Relaxed structures: P63mc CdS(10-10) on I4/mmm Ba2HfS4(001)

5 cells of CdS(10-10) on 6 of Ba2HfS4(001), with [0001] along [1-10]; the film is strained by +3.0% and +0.7% in the plane and −1.9% along its normal. The learned potential PET-MAD placed the film on the substrate, for up to three pairs of terminations. DFT then relaxed up to 6 Å on each side of the interface, with the rest of the substrate held and the rest of the film rigid, and the same atoms of each slab alone.

The interface (36 Ba, 60 Cd, 18 Hf and 132 S atoms), relaxed in r2SCAN+rVV10:
246
Lattice="4.9221 4.9221 0 -14.7663 14.7663 0 0 0 56" pbc="T T F"
S -0.003 4.919 6.941
S 4.919 4.919 6.941
S -4.925 9.841 6.941
S -0.003 9.841 6.941
S -9.847 14.763 6.941
S -4.925 14.763 6.941
Ba -2.458 2.459 7.36
Ba -7.38 7.381 7.36
Ba -2.458 7.381 7.36
Ba -12.302 12.303 7.36
Ba -7.38 12.303 7.36
Ba -12.302 17.225 7.36
S 0.004 2.459 9.501
Hf -4.921 4.92 9.46
S -2.46 4.919 9.5
Hf 0.001 4.92 9.46
S 2.462 4.919 9.5
Hf 4.923 4.92 9.46
S -4.918 7.381 9.501
S 0.004 7.381 9.501
Hf -9.843 9.842 9.46
S -7.382 9.841 9.5
Hf -4.921 9.842 9.46
S -2.46 9.841 9.5
S -9.84 12.303 9.501
S -4.918 12.303 9.501
S -12.304 14.763 9.5
Hf -9.843 14.764 9.46
S -7.382 14.764 9.5
S -9.84 17.225 9.501
Ba -2.461 2.461 11.735
Ba 2.461 2.461 11.735
Ba -7.383 7.383 11.735
Ba -2.461 7.383 11.735
Ba -12.305 12.305 11.735
Ba -7.383 12.305 11.735
S 0 0 12.053
S -4.922 4.922 12.053
S 0 4.922 12.053
S -9.844 9.844 12.053
S -4.922 9.844 12.053
S -9.844 14.766 12.053
S -2.461 2.461 14.809
S 2.461 2.461 14.809
S -7.383 7.383 14.809
S -2.461 7.383 14.809
S -12.305 12.305 14.809
S -7.383 12.305 14.809
Ba 0 0 15.127
Ba -4.922 4.922 15.127
Ba 0 4.922 15.127
Ba -9.844 9.844 15.127
Ba -4.922 9.844 15.127
Ba -9.844 14.766 15.127
Hf -2.461 2.461 17.365
S 0 2.461 17.365
Hf 2.461 2.461 17.365
S -2.461 4.922 17.365
S 2.461 4.922 17.365
Hf -7.383 7.383 17.365
S -4.922 7.383 17.365
Hf -2.461 7.383 17.365
S 0 7.383 17.365
S -7.383 9.844 17.365
S -2.461 9.844 17.365
Hf -12.305 12.305 17.365
S -9.844 12.305 17.365
Hf -7.383 12.305 17.365
S -4.922 12.305 17.365
S -12.305 14.766 17.365
S -7.383 14.766 17.365
S -9.844 17.227 17.365
Ba 0 0 19.603
Ba -4.922 4.922 19.603
Ba 0 4.922 19.603
Ba -9.844 9.844 19.603
Ba -4.922 9.844 19.603
Ba -9.844 14.766 19.603
S -2.461 2.461 19.922
S 2.461 2.461 19.922
S -7.383 7.383 19.922
S -2.461 7.383 19.922
S -12.305 12.305 19.922
S -7.383 12.305 19.922
S 0 0 22.677
S -4.922 4.922 22.677
S 0 4.922 22.677
S -9.844 9.844 22.677
S -4.922 9.844 22.677
S -9.844 14.766 22.677
Ba -2.461 2.461 22.996
Ba 2.461 2.461 22.996
Ba -7.383 7.383 22.996
Ba -2.461 7.383 22.996
Ba -12.305 12.305 22.996
Ba -7.383 12.305 22.996
S -2.464 4.914 25.098
S -4.917 7.383 25.096
S -9.829 12.31 25.141
S -12.305 14.759 25.137
S 0.007 2.459 25.186
Hf -4.895 4.953 25.164
S -7.389 9.832 25.195
Hf -9.822 9.882 25.208
Hf -14.734 14.792 25.203
Hf -0.013 4.914 25.309
S 0.001 7.4 25.305
Hf -4.934 9.834 25.313
S -2.447 9.864 25.302
Hf -9.852 14.763 25.293
S -7.368 14.785 25.326
S -9.854 17.247 25.325
S 2.48 4.927 25.381
S -4.941 12.328 25.392
Ba -2.484 2.503 27.441
Ba -7.345 7.362 27.445
Ba -12.298 12.331 27.413
Ba -2.456 7.394 27.453
Ba -7.39 12.384 27.57
Ba -12.25 17.238 27.562
S -10.029 14.592 27.731
S -0.28 4.784 27.752
S -4.692 5.152 27.765
S -5.049 9.556 27.753
S -9.641 10.113 27.864
S -14.512 14.981 27.857
Cd -10.388 10.967 30.218
Cd -13.682 14.256 30.221
S -7.418 14.296 30.196
S -10.364 17.233 30.201
Cd -4.699 5.188 30.295
S 1.768 5.692 30.265
S -1.553 8.343 30.343
S -4.213 11.653 30.253
Cd -1.511 2.385 31.086
Cd -7.522 8.375 31.076
S -11.39 13.26 31.099
Cd -3.551 9.459 31.346
Cd -9.556 15.096 31.267
S -2.399 4.668 31.387
Cd -0.428 6.354 31.353
S -5.237 7.488 31.379
S 0.8 1.689 31.491
Cd 2.572 3.599 31.454
S -8.197 10.691 31.496
Cd -6.293 12.468 31.457
Cd -11.88 12.782 33.612
S -8.788 15.867 33.681
Cd 0.015 1.012 33.842
Cd -3.01 3.972 33.789
S 3.123 4.161 33.845
Cd -5.926 6.884 33.787
S 0.138 7.058 33.772
Cd -8.884 9.911 33.845
S -2.835 10.024 33.766
S -5.728 13.013 33.847
S -0.846 3.143 34.894
Cd 0.974 4.955 34.909
S -3.8 6.096 34.894
Cd -1.98 7.908 34.909
S -6.753 9.05 34.894
Cd -4.933 10.861 34.909
S -9.706 12.003 34.894
Cd -7.886 13.815 34.909
S -12.659 14.956 34.894
Cd -10.839 16.768 34.909
Cd -1.488 2.495 37.27
Cd -4.441 5.448 37.27
S 1.616 5.604 37.286
Cd -7.394 8.401 37.27
S -1.338 8.558 37.286
Cd -10.347 11.355 37.27
S -4.291 11.511 37.286
Cd -13.301 14.308 37.27
S -7.244 14.464 37.286
S -10.197 17.417 37.286
S 0.63 1.667 38.417
Cd 2.45 3.478 38.432
S -2.323 4.62 38.417
Cd -0.503 6.432 38.432
S -5.276 7.573 38.417
Cd -3.456 9.385 38.432
S -8.229 10.526 38.417
Cd -6.41 12.338 38.432
S -11.183 13.48 38.417
Cd -9.363 15.291 38.432
Cd -0.011 1.018 40.793
Cd -2.964 3.971 40.793
S 3.092 4.128 40.809
Cd -5.918 6.925 40.793
S 0.139 7.081 40.809
Cd -8.871 9.878 40.793
S -2.814 10.034 40.809
Cd -11.824 12.831 40.793
S -5.767 12.988 40.809
S -8.721 15.941 40.809
S -0.846 3.143 41.94
S -3.8 6.096 41.94
S -6.753 9.05 41.94
S -9.706 12.003 41.94
S -12.659 14.956 41.94
Cd 0.974 4.955 41.956
Cd -1.98 7.908 41.956
Cd -4.933 10.861 41.956
Cd -7.886 13.815 41.956
Cd -10.839 16.768 41.956
Cd -1.488 2.495 44.316
Cd -4.441 5.448 44.316
S 1.616 5.604 44.333
Cd -7.394 8.401 44.316
S -1.338 8.558 44.333
Cd -10.347 11.355 44.316
S -4.291 11.511 44.333
Cd -13.301 14.308 44.316
S -7.244 14.464 44.333
S -10.197 17.417 44.333
Cd 2.417 3.451 45.413
Cd -0.537 6.405 45.413
Cd -3.49 9.358 45.413
Cd -6.443 12.311 45.413
Cd -9.396 15.264 45.413
S 0.609 1.64 45.476
S -2.344 4.593 45.476
S -5.297 7.546 45.476
S -8.251 10.499 45.476
S -11.204 13.453 45.476
S 3.035 4.071 47.834
S 0.082 7.024 47.834
S -2.871 9.977 47.834
S -5.824 12.931 47.834
S -8.778 15.884 47.834
Cd -0.029 1.009 47.918
Cd -2.982 3.962 47.918
Cd -5.935 6.915 47.918
Cd -8.888 9.868 47.918
Cd -11.842 12.822 47.918
Cd 0.655 4.641 48.403
Cd -2.298 7.595 48.403
Cd -5.252 10.548 48.403
Cd -8.205 13.501 48.403
Cd -11.158 16.454 48.403
S -0.983 3.007 49.095
S -3.936 5.96 49.095
S -6.889 8.913 49.095
S -9.843 11.867 49.095
S -12.796 14.82 49.095

The strained slab of P63mc CdS(10-10) alone (60 Cd and 60 S atoms), relaxed in r2SCAN+rVV10:
120
Lattice="4.9221 4.9221 0 -14.7663 14.7663 0 0 0 32" pbc="T T F"
S 1.494 5.487 6.519
S -1.462 8.441 6.521
S -4.415 11.396 6.519
S -7.367 14.349 6.52
S -10.321 17.3 6.519
Cd -1.792 2.201 7.211
Cd -4.746 5.154 7.212
Cd -7.699 8.108 7.211
Cd -10.651 11.06 7.209
Cd -13.605 14.013 7.213
Cd 2.445 3.487 7.693
Cd -0.508 6.441 7.693
Cd -3.462 9.396 7.693
Cd -6.416 12.348 7.693
Cd -9.369 15.3 7.694
S 0.587 1.628 7.779
S -2.366 4.581 7.778
S -5.321 7.536 7.778
S -8.274 10.488 7.779
S -11.227 13.439 7.779
S 3.08 4.115 10.139
S 0.127 7.07 10.14
S -2.825 10.022 10.14
S -5.779 12.976 10.139
S -8.733 15.929 10.14
Cd -0.035 1.006 10.198
Cd -2.988 3.96 10.198
Cd -5.941 6.913 10.197
Cd -8.895 9.866 10.198
Cd -11.848 12.819 10.199
S -0.837 3.159 11.28
Cd 0.983 4.97 11.295
S -3.79 6.112 11.28
Cd -1.97 7.923 11.295
S -6.743 9.065 11.28
Cd -4.923 10.877 11.295
S -9.696 12.018 11.28
Cd -7.876 13.83 11.295
S -12.65 14.972 11.28
Cd -10.83 16.783 11.295
Cd -1.478 2.51 13.656
Cd -4.431 5.463 13.656
S 1.626 5.62 13.672
Cd -7.384 8.417 13.656
S -1.328 8.573 13.672
Cd -10.338 11.37 13.656
S -4.281 11.526 13.672
Cd -13.291 14.323 13.656
S -7.234 14.48 13.672
S -10.188 17.433 13.672
S 0.64 1.682 14.803
Cd 2.46 3.494 14.818
S -2.313 4.635 14.803
Cd -0.493 6.447 14.818
S -5.267 7.588 14.803
Cd -3.447 9.4 14.818
S -8.22 10.542 14.803
Cd -6.4 12.353 14.818
S -11.173 13.495 14.803
Cd -9.353 15.307 14.818
Cd -0.001 1.034 17.179
Cd -2.954 3.987 17.179
S 3.102 4.143 17.195
Cd -5.908 6.94 17.179
S 0.149 7.096 17.195
Cd -8.861 9.893 17.179
S -2.804 10.05 17.195
Cd -11.814 12.847 17.179
S -5.758 13.003 17.195
S -8.711 15.956 17.195
S -0.837 3.159 18.326
Cd 0.983 4.97 18.341
S -3.79 6.112 18.326
Cd -1.97 7.923 18.341
S -6.743 9.065 18.326
Cd -4.923 10.877 18.341
S -9.696 12.018 18.326
Cd -7.876 13.83 18.341
S -12.65 14.972 18.326
Cd -10.83 16.783 18.341
Cd -1.478 2.51 20.702
Cd -4.431 5.463 20.702
S 1.626 5.62 20.718
Cd -7.384 8.417 20.702
S -1.328 8.573 20.718
Cd -10.338 11.37 20.702
S -4.281 11.526 20.718
Cd -13.291 14.323 20.702
S -7.234 14.48 20.718
S -10.188 17.433 20.718
Cd 2.426 3.467 21.799
Cd -0.527 6.42 21.799
Cd -3.48 9.373 21.799
Cd -6.433 12.326 21.799
Cd -9.386 15.28 21.799
S 0.619 1.655 21.862
S -2.334 4.608 21.862
S -5.288 7.561 21.862
S -8.241 10.515 21.862
S -11.194 13.468 21.862
S 3.045 4.086 24.22
S 0.092 7.039 24.22
S -2.861 9.993 24.22
S -5.815 12.946 24.22
S -8.768 15.899 24.22
Cd -0.019 1.024 24.304
Cd -2.972 3.977 24.304
Cd -5.925 6.931 24.304
Cd -8.879 9.884 24.304
Cd -11.832 12.837 24.304
Cd 0.665 4.657 24.789
Cd -2.288 7.61 24.789
Cd -5.242 10.563 24.789
Cd -8.195 13.516 24.789
Cd -11.148 16.47 24.789
S -0.973 3.022 25.481
S -3.926 5.975 25.481
S -6.88 8.929 25.481
S -9.833 11.882 25.481
S -12.786 14.835 25.481
